Relaxed structures from a DFT study of acetylacetone (enol) adsorbed on bare β-Si3N4(0001)

They can include metastable forms and reference structures, such as a clean host or a free molecule. Learned potentials proposed many of the starting structures, and made any amorphous part.

A slab (C5H26N60O2Si45), relaxed in r2SCAN+rVV10 with the first 60 atoms held:
138
Lattice="13.1581 0 0 -6.5791 11.3953 0 0 0 28" pbc="T T F"
H 10.907 0.976 5
H 6.859 1.361 5
H 1.971 1.461 5
H 4.328 4.775 5
H 0.28 5.159 5
H 8.55 5.26 5
H -2.251 8.573 5
H 6.859 8.957 5
H 1.971 9.058 5
H 4.546 1.866 5.36
H -0.657 2.727 5.36
H 9.268 3.005 5.359
H -2.033 5.664 5.36
H 5.922 6.525 5.36
H 2.689 6.803 5.359
H 4.546 9.463 5.36
H -0.657 10.323 5.36
H -3.89 10.602 5.359
N 8.772 0 6.197
Si 10.487 0.212 6.197
Si 7.731 1.379 6.197
Si 1.52 2.207 6.197
N -0.203 2.392 6.197
N 4.609 2.426 6.197
N 8.752 2.779 6.197
N 2.193 3.798 6.197
Si 3.908 4.011 6.197
Si 1.152 5.177 6.197
Si 8.099 6.006 6.197
N -1.97 6.225 6.197
N 6.376 6.191 6.197
N 2.173 6.577 6.197
N -4.386 7.597 6.197
Si -2.672 7.809 6.197
Si 7.731 8.975 6.197
Si 1.52 9.804 6.197
N -0.203 9.989 6.197
N 4.609 10.023 6.197
N -4.406 10.375 6.197
N 4.386 0 7.649
N 10.985 1.02 7.649
N 1.97 1.372 7.649
N 6.782 1.406 7.649
Si 5.059 1.591 7.649
Si -1.152 2.42 7.649
Si 9.251 3.586 7.649
N -2.193 3.799 7.649
N 4.406 4.818 7.649
N 0.203 5.205 7.649
N 8.549 5.171 7.649
Si -1.52 5.389 7.649
Si 5.427 6.218 7.649
Si 2.672 7.384 7.649
N 4.386 7.597 7.649
N -2.173 8.617 7.649
N 1.97 8.969 7.649
N 6.782 9.003 7.649
Si 5.059 9.188 7.649
Si -1.152 10.017 7.649
Si -3.908 11.183 7.649
N 8.776 0.002 9.12
Si 10.503 0.197 9.103
Si 7.752 1.405 9.07
Si 1.498 2.212 9.094
N -0.225 2.386 9.101
N 4.659 2.415 9.115
N 8.735 2.826 9.113
N 2.199 3.8 9.119
Si 3.926 3.981 9.077
Si 1.163 5.199 9.072
Si 8.058 6.003 9.074
N 6.336 6.146 9.119
N -1.919 6.231 9.107
N 2.15 6.617 9.106
N 8.77 7.587 9.113
Si -2.663 7.79 9.071
Si 7.746 8.988 9.091
Si 1.501 9.801 9.076
N -0.224 9.944 9.11
N 4.634 10.009 9.12
N -4.403 10.396 9.11
N 6.839 1.341 10.549
N 1.972 1.41 10.546
Si -1.211 2.468 10.541
N 0.226 5.108 10.536
N -2.284 8.655 10.543
N 6.807 8.923 10.538
N 4.418 0.01 10.568
N 10.935 1.046 10.561
Si 5.112 1.587 10.636
Si 9.227 3.629 10.634
N 10.933 3.839 10.564
N 4.325 4.79 10.567
N 8.564 5.242 10.557
Si -1.498 5.407 10.629
Si 5.394 6.172 10.646
Si 2.651 7.377 10.639
N 4.37 7.559 10.583
N 2.051 9.031 10.552
Si 5.088 9.111 10.566
Si -1.157 10 10.63
Si -3.863 11.234 10.557
Si 7.987 1.456 11.793
Si 3.844 3.722 11.807
Si 1.393 5.16 11.773
Si 7.899 6.185 11.801
Si -2.765 7.585 11.77
Si 1.364 9.993 11.769
N -0.233 2.499 11.928
N -4.429 10.429 11.944
Si 10.575 0.162 11.995
Si 1.404 2.093 12.023
N 8.797 2.816 12.044
N -1.963 6.221 12.022
N 2.183 6.537 12.016
Si 7.702 9.059 12
N -0.219 9.989 12.024
N 4.71 10.014 11.955
N 4.665 2.369 12.051
N 6.317 6.207 12.055
N 8.817 0.007 12.238
N 2.18 3.701 12.274
N 8.74 7.624 12.258
H -0.733 2.315 12.793
O 1.515 1.004 13.222
C -4.942 10.991 13.221
C 5.369 10.319 13.26
O 11.513 0.351 13.353
C 6.904 10.036 13.407
H -3.013 11.15 14.114
H 4.882 8.486 14.267
H 3.589 9.699 14.296
C 4.667 9.552 14.369
H 7.008 9.591 14.395
C -3.97 10.682 14.351
H -3.822 9.606 14.459
H 5.008 9.902 15.344
H -4.35 11.085 15.29

A slab (C5H26N60O2Si45), relaxed in r2SCAN+rVV10 with the first 60 atoms held:
138
Lattice="13.1581 0 0 -6.5791 11.3953 0 0 0 28" pbc="T T F"
H 10.907 0.976 5
H 6.859 1.361 5
H 1.971 1.461 5
H 4.328 4.775 5
H 0.28 5.159 5
H 8.55 5.26 5
H -2.251 8.573 5
H 6.859 8.957 5
H 1.971 9.058 5
H 4.546 1.866 5.36
H -0.657 2.727 5.36
H 9.268 3.005 5.359
H -2.033 5.664 5.36
H 5.922 6.525 5.36
H 2.689 6.803 5.359
H 4.546 9.463 5.36
H -0.657 10.323 5.36
H -3.89 10.602 5.359
N 8.772 0 6.197
Si 10.487 0.212 6.197
Si 7.731 1.379 6.197
Si 1.52 2.207 6.197
N -0.203 2.392 6.197
N 4.609 2.426 6.197
N 8.752 2.779 6.197
N 2.193 3.798 6.197
Si 3.908 4.011 6.197
Si 1.152 5.177 6.197
Si 8.099 6.006 6.197
N -1.97 6.225 6.197
N 6.376 6.191 6.197
N 2.173 6.577 6.197
N -4.386 7.597 6.197
Si -2.672 7.809 6.197
Si 7.731 8.975 6.197
Si 1.52 9.804 6.197
N -0.203 9.989 6.197
N 4.609 10.023 6.197
N -4.406 10.375 6.197
N 4.386 0 7.649
N 10.985 1.02 7.649
N 1.97 1.372 7.649
N 6.782 1.406 7.649
Si 5.059 1.591 7.649
Si -1.152 2.42 7.649
Si 9.251 3.586 7.649
N -2.193 3.799 7.649
N 4.406 4.818 7.649
N 0.203 5.205 7.649
N 8.549 5.171 7.649
Si -1.52 5.389 7.649
Si 5.427 6.218 7.649
Si 2.672 7.384 7.649
N 4.386 7.597 7.649
N -2.173 8.617 7.649
N 1.97 8.969 7.649
N 6.782 9.003 7.649
Si 5.059 9.188 7.649
Si -1.152 10.017 7.649
Si -3.908 11.183 7.649
N 8.776 0.001 9.121
Si 10.503 0.197 9.103
Si 7.752 1.405 9.07
Si 1.498 2.212 9.094
N -0.225 2.386 9.101
N 4.659 2.415 9.115
N 8.735 2.826 9.113
N 2.199 3.8 9.119
Si 3.926 3.98 9.077
Si 1.163 5.198 9.072
Si 8.058 6.003 9.074
N 6.336 6.146 9.119
N -1.919 6.231 9.107
N 2.15 6.617 9.106
N 8.771 7.586 9.113
Si -2.663 7.79 9.071
Si 7.746 8.988 9.091
Si 1.502 9.801 9.076
N -0.223 9.944 9.11
N 4.634 10.009 9.12
N -4.403 10.396 9.11
N 6.839 1.341 10.549
N 1.972 1.409 10.546
Si -1.211 2.468 10.542
N 0.226 5.107 10.536
N -2.284 8.655 10.543
N 6.807 8.921 10.537
N 4.417 0.01 10.569
N 10.935 1.046 10.561
Si 5.112 1.587 10.636
Si 9.227 3.629 10.634
N 10.933 3.839 10.563
N 4.325 4.79 10.567
N 8.564 5.242 10.557
Si -1.499 5.406 10.629
Si 5.394 6.171 10.646
Si 2.651 7.376 10.639
N 4.37 7.558 10.583
N 2.051 9.03 10.552
Si 5.088 9.111 10.565
Si -1.157 10 10.63
Si -3.863 11.234 10.557
Si 7.987 1.455 11.792
Si 3.844 3.722 11.806
Si 1.392 5.159 11.774
Si 7.899 6.184 11.801
Si -2.764 7.585 11.77
Si 1.364 9.993 11.769
N -0.233 2.499 11.93
N -4.43 10.428 11.943
Si 10.576 0.162 11.994
Si 1.404 2.092 12.022
N 8.797 2.816 12.044
N -1.962 6.221 12.021
N 2.182 6.537 12.016
Si 7.702 9.059 11.999
N -0.219 9.989 12.024
N 4.713 10.014 11.953
N 4.665 2.369 12.051
N 6.317 6.206 12.055
N 8.817 0.007 12.238
N 2.18 3.7 12.273
N 8.741 7.623 12.257
H -0.733 2.304 12.793
O 1.516 1.003 13.222
C -4.941 10.99 13.222
C 5.369 10.318 13.26
O 11.513 0.349 13.354
C 6.904 10.034 13.409
H -3.01 11.149 14.111
H 4.881 8.48 14.259
H 3.586 9.689 14.288
C -3.966 10.68 14.349
C 4.664 9.545 14.364
H 7.011 9.588 14.396
H -3.817 9.603 14.453
H 4.999 9.891 15.343
H -4.344 11.079 15.291

A slab (C5H26N60O2Si45), relaxed in r2SCAN+rVV10 with the first 60 atoms held:
138
Lattice="13.1581 0 0 -6.5791 11.3953 0 0 0 28" pbc="T T F"
H 10.907 0.976 5
H 6.859 1.361 5
H 1.971 1.461 5
H 4.328 4.775 5
H 0.28 5.159 5
H 8.55 5.26 5
H -2.251 8.573 5
H 6.859 8.957 5
H 1.971 9.058 5
H 4.546 1.866 5.36
H -0.657 2.727 5.36
H 9.268 3.005 5.359
H -2.033 5.664 5.36
H 5.922 6.525 5.36
H 2.689 6.803 5.359
H 4.546 9.463 5.36
H -0.657 10.323 5.36
H -3.89 10.602 5.359
N 8.772 0 6.197
Si 10.487 0.212 6.197
Si 7.731 1.379 6.197
Si 1.52 2.207 6.197
N -0.203 2.392 6.197
N 4.609 2.426 6.197
N 8.752 2.779 6.197
N 2.193 3.798 6.197
Si 3.908 4.011 6.197
Si 1.152 5.177 6.197
Si 8.099 6.006 6.197
N -1.97 6.225 6.197
N 6.376 6.191 6.197
N 2.173 6.577 6.197
N -4.386 7.597 6.197
Si -2.672 7.809 6.197
Si 7.731 8.975 6.197
Si 1.52 9.804 6.197
N -0.203 9.989 6.197
N 4.609 10.023 6.197
N -4.406 10.375 6.197
N 4.386 0 7.649
N 10.985 1.02 7.649
N 1.97 1.372 7.649
N 6.782 1.406 7.649
Si 5.059 1.591 7.649
Si -1.152 2.42 7.649
Si 9.251 3.586 7.649
N -2.193 3.799 7.649
N 4.406 4.818 7.649
N 0.203 5.205 7.649
N 8.549 5.171 7.649
Si -1.52 5.389 7.649
Si 5.427 6.218 7.649
Si 2.672 7.384 7.649
N 4.386 7.597 7.649
N -2.173 8.617 7.649
N 1.97 8.969 7.649
N 6.782 9.003 7.649
Si 5.059 9.188 7.649
Si -1.152 10.017 7.649
Si -3.908 11.183 7.649
N 8.774 0.006 9.124
Si 10.509 0.181 9.101
Si 7.745 1.403 9.076
Si 1.501 2.199 9.106
N -0.224 2.391 9.107
N 4.655 2.405 9.122
N 8.726 2.828 9.113
N 2.2 3.79 9.125
Si 3.929 3.975 9.073
Si 1.17 5.195 9.066
Si 8.063 6.014 9.068
N -1.919 6.23 9.109
N 6.345 6.152 9.113
N 2.154 6.613 9.108
N -4.379 7.6 9.117
Si -2.651 7.792 9.075
Si 7.747 9 9.068
Si 1.497 9.806 9.072
N -0.229 9.953 9.111
N 4.652 10.01 9.107
N -4.416 10.415 9.115
Si -1.251 2.462 10.521
N 10.918 3.844 10.547
N 4.333 4.808 10.546
N 0.229 5.117 10.534
N 8.571 5.252 10.548
N 6.809 8.897 10.526
N 2.046 9.037 10.532
N 10.942 1.037 10.552
N 6.836 1.34 10.563
N 1.971 1.405 10.595
Si 5.097 1.568 10.649
Si 9.212 3.632 10.628
Si -1.497 5.4 10.624
Si 5.397 6.193 10.633
Si 2.668 7.406 10.629
N 4.38 7.573 10.571
N -2.244 8.624 10.56
Si 5.06 9.157 10.621
Si -1.144 10.002 10.646
Si -3.902 11.192 10.64
N -2.185 11.385 10.603
Si 8.014 1.448 11.793
Si 3.861 3.759 11.79
Si 1.398 5.236 11.759
Si 7.882 6.158 11.796
Si -2.723 7.563 11.791
Si 7.931 9.045 11.779
Si 1.413 10.008 11.771
N -0.269 2.517 11.905
Si 10.666 0.101 11.988
Si 1.408 2.216 11.989
N 4.618 2.372 12.05
N 8.773 2.842 12.047
N -1.944 6.185 12.047
N 2.181 6.605 12.027
N -0.175 10.006 12.019
N 4.689 9.985 11.998
N -4.4 10.392 12.04
N 6.304 6.174 12.057
N 2.193 3.781 12.243
N 8.862 0.02 12.274
N 8.758 7.587 12.264
C -0.464 2.061 13.259
C 11.571 1.01 13.52
O 0.937 1.502 13.457
H 0.615 0.098 13.888
H 10.729 1.508 14.013
H -1.579 3.727 14.002
C -0.651 3.203 14.243
H 0.18 3.905 14.165
O 6.571 10.815 14.349
C 5.367 11.232 14.28
H 3.355 10.688 14.751
H 4.574 9.394 14.948
C 4.373 10.458 15.056
H -0.694 2.833 15.269
H 4.496 10.731 16.11
